Relaxed surfaces of TiBa4O6 (I4/mmm)

Miller indices refer to the conventional cell with roughly a = 4.0 Å, c = 24.7 Å. A slab's termination, or an adsorbate's site, needn't be the most stable one. Unless it was free, the lattice is the bulk crystal's, which may come from another functional.

A (110) slab (16 Ba, 24 O and 4 Ti atoms), relaxed in r2SCAN:
44
Lattice="5.6278 0 0 -2.8139 12.1833 0 0 0 27.0556" pbc="T T F"
O 1.67 0 8.136
O -0.132 1.884 9.225
O 2.681 10.3 9.225
Ti 0.305 0 9.273
Ba 2.866 2.026 9.269
Ba 0.053 10.158 9.269
Ba 0.022 4.757 9.386
Ba 2.836 7.426 9.386
O 2.734 4.791 9.573
O -0.08 7.393 9.573
O 4.073 0 10.642
O 1.321 0 10.8
O -0.018 4.725 11.97
O 2.796 7.458 11.97
Ti 2.904 0 12.077
Ba 0 1.924 12.115
O 2.77 2.008 12.082
Ba 2.81 4.711 12.138
Ba -0.004 7.472 12.138
O -0.044 10.175 12.082
Ba 2.814 10.259 12.115
O 4.197 0 13.461
O 1.383 0 13.595
Ba 2.814 1.924 14.941
Ba -0.004 4.711 14.918
Ba 2.81 7.472 14.918
Ba 0 10.259 14.941
Ti 0.09 0 14.979
O -0.044 2.008 14.974
O 2.77 10.175 14.974
O 2.796 4.725 15.086
O -0.018 7.458 15.086
O 4.135 0 16.255
O 1.26 0 16.414
O -0.08 4.791 17.483
O 2.734 7.393 17.483
Ba 2.836 4.757 17.67
Ba 0.022 7.426 17.67
Ti 3.119 0 17.782
O 2.681 1.884 17.83
Ba 0.053 2.026 17.787
Ba 2.866 10.158 17.787
O -0.132 10.3 17.83
O 4.484 0 18.92

A (001) slab (4 Ba, 6 O and 1 Ti atoms), relaxed in r2SCAN with the first 4 atoms held:
11
Lattice="3.9794 0 0 0 3.9794 0 0 0 25.2375" pbc="T T F"
Ba 1.99 1.99 11.829
O 0 0 11.867
Ba 0 0 14.613
O 1.99 1.99 14.641
O 0 0 7.926
Ba 1.99 1.99 7.948
Ti 0 0 9.863
O 1.99 0 9.866
O 0 1.99 9.866
O 0 0 17.175
Ba 1.99 1.99 17.285

A (211) slab (48 Ba, 72 O and 12 Ti atoms), relaxed in r2SCAN:
132
Lattice="12.504 0 0 -3.7994 17.3863 0 0 0 26.4496" pbc="T T F"
O 8.91 15.823 7.955
Ba 9.887 2.123 8.168
O -0.22 8.652 8.198
Ba 8.013 10.839 8.19
O 8.954 8.321 8.365
Ba 4.702 0.825 8.539
Ba 2.964 9.516 8.498
O 7.366 1.367 8.657
O 5.506 10.028 8.658
O 1.978 0.367 8.784
O 11.455 4.494 8.819
O 9.528 12.944 8.828
Ti -1.856 8.795 8.932
O 6.72 17.225 8.916
Ti -3.673 17.311 8.877
Ba 6.084 7.635 9.312
Ba -1.339 15.143 9.283
Ba 4.181 16.38 9.252
Ba 0.65 6.5 9.5
O 3.451 7.273 9.486
O 1.419 15.928 9.475
O -0.323 1.869 9.564
O -2.181 10.434 9.661
Ba 7.467 14.451 9.73
Ba 9.323 5.656 9.89
Ba 2.05 13.349 10.246
Ti -0.553 3.574 10.29
Ba 3.974 4.626 10.26
O 4.689 13.855 10.33
O 6.624 5.189 10.36
O -1.625 7.802 10.439
Ti -2.477 12.303 10.42
O 1.292 4.058 10.479
O -0.621 12.689 10.482
O 9.847 3.102 10.618
O 7.949 11.651 10.647
O -3.549 16.572 10.579
O 2.651 10.58 10.742
O 4.576 1.952 10.826
Ba 7.231 2.561 10.86
Ba 5.341 11.292 10.884
Ba 1.883 1.399 11.209
Ba 0.012 10.086 11.341
O -2.911 13.957 11.392
O -0.983 5.303 11.459
Ba 10.623 0.557 11.568
Ba 8.722 9.231 11.697
O 6.046 8.485 11.808
O 4.082 17.197 11.824
Ba 1.401 16.692 11.995
O 0.66 7.471 12.087
Ba 3.342 8.019 12.06
O -1.257 16.13 12.137
O -0.32 2.626 12.376
O 9.275 6.609 12.421
Ti -1.248 6.946 12.402
O -2.219 11.344 12.392
Ti -3.16 15.693 12.372
O 7.365 15.286 12.477
O 3.957 5.428 12.659
O 2.057 14.115 12.674
Ba 4.751 14.702 12.699
Ba 6.652 6.004 12.776
Ba 1.218 4.84 13.108
Ba -0.671 13.531 13.111
O -1.582 8.783 13.191
O 0.315 0.049 13.259
Ba 10.02 3.992 13.341
Ba 8.109 12.687 13.338
Ba 4.585 2.828 13.673
O 7.281 3.404 13.79
Ba 2.687 11.516 13.75
O 5.381 12.103 13.776
Ti -0.019 1.885 14.048
O 1.962 2.223 14.029
O 0.073 10.931 13.973
O -0.947 6.206 14.074
Ti -1.906 10.525 14.078
O -2.846 14.874 14.057
O 8.695 10.088 14.312
Ba 7.896 0.813 14.39
O 10.577 1.36 14.362
Ba 6.037 9.526 14.455
O 5.192 0.347 14.641
O 3.356 9.021 14.626
Ba -1.284 16.986 14.753
Ba 0.615 8.275 14.882
O -0.284 3.529 14.99
O -2.155 12.26 15.058
Ba 7.426 16.132 15.109
Ba 9.354 7.433 15.24
Ba 4.007 6.27 15.59
O 6.662 6.88 15.624
Ba 2.097 14.926 15.566
O 4.788 15.638 15.708
O 1.391 5.729 15.831
O -0.511 14.567 15.802
O -1.517 9.646 15.87
O 0.359 1.03 16.011
O 9.945 4.774 15.97
O 8.059 13.529 15.968
Ti -2.589 13.915 16.029
O 4.613 3.642 16.09
O 2.749 12.363 16.119
Ba 7.263 4.206 16.19
Ti -0.713 5.258 16.159
Ba 5.388 12.869 16.204
Ba 1.915 3.176 16.559
Ba -0.029 11.767 16.719
O -2.885 15.784 16.789
Ba 10.588 2.331 16.95
O -0.943 6.963 16.885
O 7.787 1.558 16.963
O 6.019 10.29 16.974
Ba 5.153 1.196 17.137
Ba 3.257 9.838 17.198
Ba 8.777 11.074 17.167
Ti 0.589 0.036 17.517
O 0.718 8.992 17.533
O -0.217 4.338 17.63
Ti -1.393 8.907 17.572
O -2.09 13.274 17.621
O 9.26 8.465 17.666
O 3.872 7.465 17.793
O 1.932 16.19 17.792
Ba 6.536 8.007 17.91
Ba 4.475 16.702 17.952
O 2.283 0.51 18.084
O 11.458 0.18 18.252
Ba 1.35 6.708 18.281
Ba -0.574 15.379 18.259
O -1.472 10.394 18.494

A (213) slab (48 Ba, 72 O and 12 Ti atoms), relaxed in r2SCAN:
132
Lattice="12.504 0 0 1.2665 17.7515 0 0 0 26.2305" pbc="T T F"
O 1.472 8.104 7.723
O 13.274 16.168 7.991
Ba 7.538 5.524 8.185
Ba 8.213 14.361 8.159
Ba 10.667 2.851 8.431
Ba 11.321 11.726 8.451
O 3.06 17.547 8.51
O 12.777 4.587 8.829
O 13.412 13.267 8.818
Ti 1.279 17.627 8.845
O 11.198 9.077 8.927
Ba 3.125 14.96 8.882
O 7.973 3.234 9.039
O 5.321 5.586 9.022
Ti 13.058 8.928 8.951
O 8.71 12.066 9.041
O 5.991 14.408 8.957
Ba 2.553 6.073 9.074
O 10.508 0.503 9.151
O 1.061 10.608 9.541
O 0.298 1.886 9.589
Ba 5.169 3.105 9.674
Ba 5.806 11.995 9.729
Ba 7.937 0.465 9.796
Ba 8.524 9.322 9.868
Ba 11.921 15.224 9.957
O 2.609 3.498 10.14
Ba 11.251 6.301 10.121
O 3.26 12.316 10.187
O 9.063 15.449 10.25
Ti 0.73 3.571 10.266
O 8.456 6.591 10.269
Ti 1.398 12.469 10.343
O 0.941 7.939 10.433
O 1.43 16.871 10.552
O 5.39 0.586 10.698
O 6.04 9.445 10.74
Ba 2.514 0.737 10.808
O 11.737 12.428 10.843
O 11.066 3.733 10.879
Ba 3.205 9.617 11.06
Ba 6.407 15.709 11.117
Ba 5.81 6.792 11.24
O 1.538 14.162 11.341
O 0.946 5.327 11.4
Ba 8.526 3.865 11.559
Ba 9.188 12.745 11.571
O 3.195 6.951 11.738
O 3.783 15.812 11.713
Ba 11.26 1.055 11.756
Ba 11.922 9.894 11.894
O 5.849 3.938 12.108
O 6.501 12.816 12.113
O 8.48 1.202 12.218
O 9.162 10.069 12.219
Ti 1.893 15.907 12.249
O 0.954 2.579 12.273
Ti 1.277 6.976 12.311
O 1.592 11.448 12.297
O 11.809 7.212 12.58
Ba 3.133 4.26 12.736
O 12.405 16.044 12.674
Ba 3.767 13.146 12.758
Ba 5.871 1.358 13.021
O 1.596 8.826 13.112
Ba 6.526 10.236 13.114
Ba 9.777 16.255 13.117
O 2.203 17.666 13.118
Ba 9.166 7.382 13.209
Ba 11.904 4.48 13.495
Ba 12.537 13.346 13.473
O 3.899 10.448 13.557
O 3.228 1.528 13.651
Ti 1.256 1.764 13.919
O 2.208 15.044 13.933
O 1.579 6.161 13.958
O 6.557 7.538 14.012
Ti 1.907 10.585 13.982
O 7.142 16.423 14.011
O 9.188 4.802 14.123
O 9.802 13.676 14.117
Ba 4.381 16.598 14.337
O 11.842 1.789 14.493
Ba 3.776 7.686 14.475
O 12.52 10.68 14.517
Ba 6.511 4.875 14.671
Ba 7.116 13.746 14.659
O 1.587 3.413 14.831
O 2.262 12.33 14.89
Ba 9.227 1.948 14.99
Ba 9.896 10.783 15.114
Ba 13.098 16.874 15.17
O 3.971 5.007 15.352
Ba 12.523 8.003 15.423
O 4.566 14.064 15.388
O 9.647 8.154 15.532
O 10.264 17.046 15.491
O 2.369 9.621 15.678
O 1.592 0.801 15.798
Ti 2.401 14.022 15.887
O 6.581 2.149 15.962
Ti 1.803 5.169 15.964
O 7.241 11.042 15.981
O 13.043 14.176 16.044
Ba 3.785 2.44 16.109
O 12.428 5.242 16.09
Ba 4.382 11.268 16.273
Ba 7.1 8.276 16.435
Ba 7.779 17.17 16.363
Ba 10.498 14.497 16.501
Ba 9.868 5.635 16.557
O 2.235 6.854 16.642
O 2.739 15.884 16.69
O 4.529 8.238 17.079
Ba 12.484 2.668 17.156
O 9.716 3.155 17.209
O 7.064 5.506 17.192
O 7.593 14.426 17.19
Ba 13.179 11.532 17.348
O 10.313 12.084 17.273
O 5.105 17.415 17.303
Ti 3.245 17.563 17.279
O 2.26 4.153 17.401
Ti 2.52 8.864 17.385
O 2.891 13.224 17.412
O 0.739 8.945 17.721
Ba 4.37 5.889 17.799
Ba 4.983 14.766 17.779
Ba 7.499 3.216 18.046
Ba 8.091 12.131 18.072
O 3.029 10.323 18.239
O 1.061 0.637 18.508

A (112) slab (16 Ba, 24 O and 4 Ti atoms), relaxed in r2SCAN:
44
Lattice="5.6278 0 0 0 12.504 0 0 0 26.7669" pbc="T T F"
O 1.585 0.395 8.113
Ba 0.072 8.2 8.169
O 2.53 8.217 8.461
Ba 2.876 10.706 8.748
O 5.535 10.727 8.766
Ti 0.291 0.084 9.279
O 5.485 1.923 9.667
Ba 2.863 2.012 9.753
Ba 0.025 4.545 10.389
O 5.572 7.276 10.521
O 4.129 12.244 10.604
O 2.703 4.528 10.66
Ba 2.808 7.237 10.721
O 1.362 12.229 10.72
Ba 0.031 10.007 11.547
O 2.795 9.961 11.531
Ti 2.934 11.884 11.994
Ba 0.022 1.276 12.498
O 2.796 1.34 12.49
O 5.592 4.029 12.862
Ba 2.811 3.978 13.122
O 4.23 11.568 13.33
O 1.417 11.541 13.437
Ba 5.625 6.627 13.645
O 2.778 6.575 13.905
Ba 2.836 9.328 14.269
O 5.61 9.264 14.277
Ti 0.12 11.225 14.773
Ba 2.845 0.598 15.22
O 5.609 0.643 15.236
Ba 5.621 3.368 16.045
O 4.176 10.88 16.047
O 5.516 6.076 16.107
O 2.759 3.329 16.246
O 1.315 10.865 16.162
Ba 2.839 6.06 16.378
Ba 0.049 8.592 17.014
O 2.671 8.681 17.099
Ti 3.105 10.521 17.488
Ba 0.062 12.403 18.019
O 2.721 12.382 18.001
O 5.344 2.387 18.306
Ba 2.886 2.404 18.598
O 4.399 10.209 18.654

A (112) slab (16 Ba, 24 O and 4 Ti atoms), relaxed in r2SCAN with the first 16 atoms held:
44
Lattice="5.6278 0 0 0 12.504 0 0 0 27.0735" pbc="T T F"
O 0 9.305 11.873
Ba 2.814 9.342 11.881
Ti 0 11.238 12.319
Ba 2.814 0.629 12.757
O 0 0.666 12.766
Ba 0 3.342 13.383
O 2.814 3.369 13.39
O 1.407 10.921 13.69
O 4.221 10.921 13.69
O 0 5.969 13.99
Ba 2.814 5.996 13.997
Ba 0 8.708 14.623
O 2.814 8.672 14.615
Ti 2.814 10.604 15.061
O 2.814 0.033 15.507
Ba 0 12.5 15.499
Ba 5.566 4.875 7.91
O 3.035 4.996 8.177
O 1.147 12.165 8.439
Ba 2.777 7.384 8.611
O 0.054 7.229 8.738
O 2.987 10.129 9.029
Ba 5.569 9.948 9.117
Ti 2.522 11.899 9.545
O 2.959 1.219 9.929
Ba 5.567 1.286 10.033
O 0.029 4.015 10.338
Ba 2.801 3.95 10.423
O 4.368 11.564 10.927
O 1.486 11.536 11.029
O 2.8 6.693 11.176
Ba 5.612 6.612 11.28
O 0.026 2.842 15.859
Ba 2.795 2.768 15.949
O 4.312 10.329 16.362
O 2.918 5.307 16.472
O 1.568 10.24 16.457
Ba 5.571 5.337 16.658
Ba 2.7 7.933 17.31
O 0.093 7.999 17.423
Ti 5.285 9.832 17.857
Ba 2.698 11.727 18.28
O 0.243 11.436 18.512
O 3.827 9.572 18.884
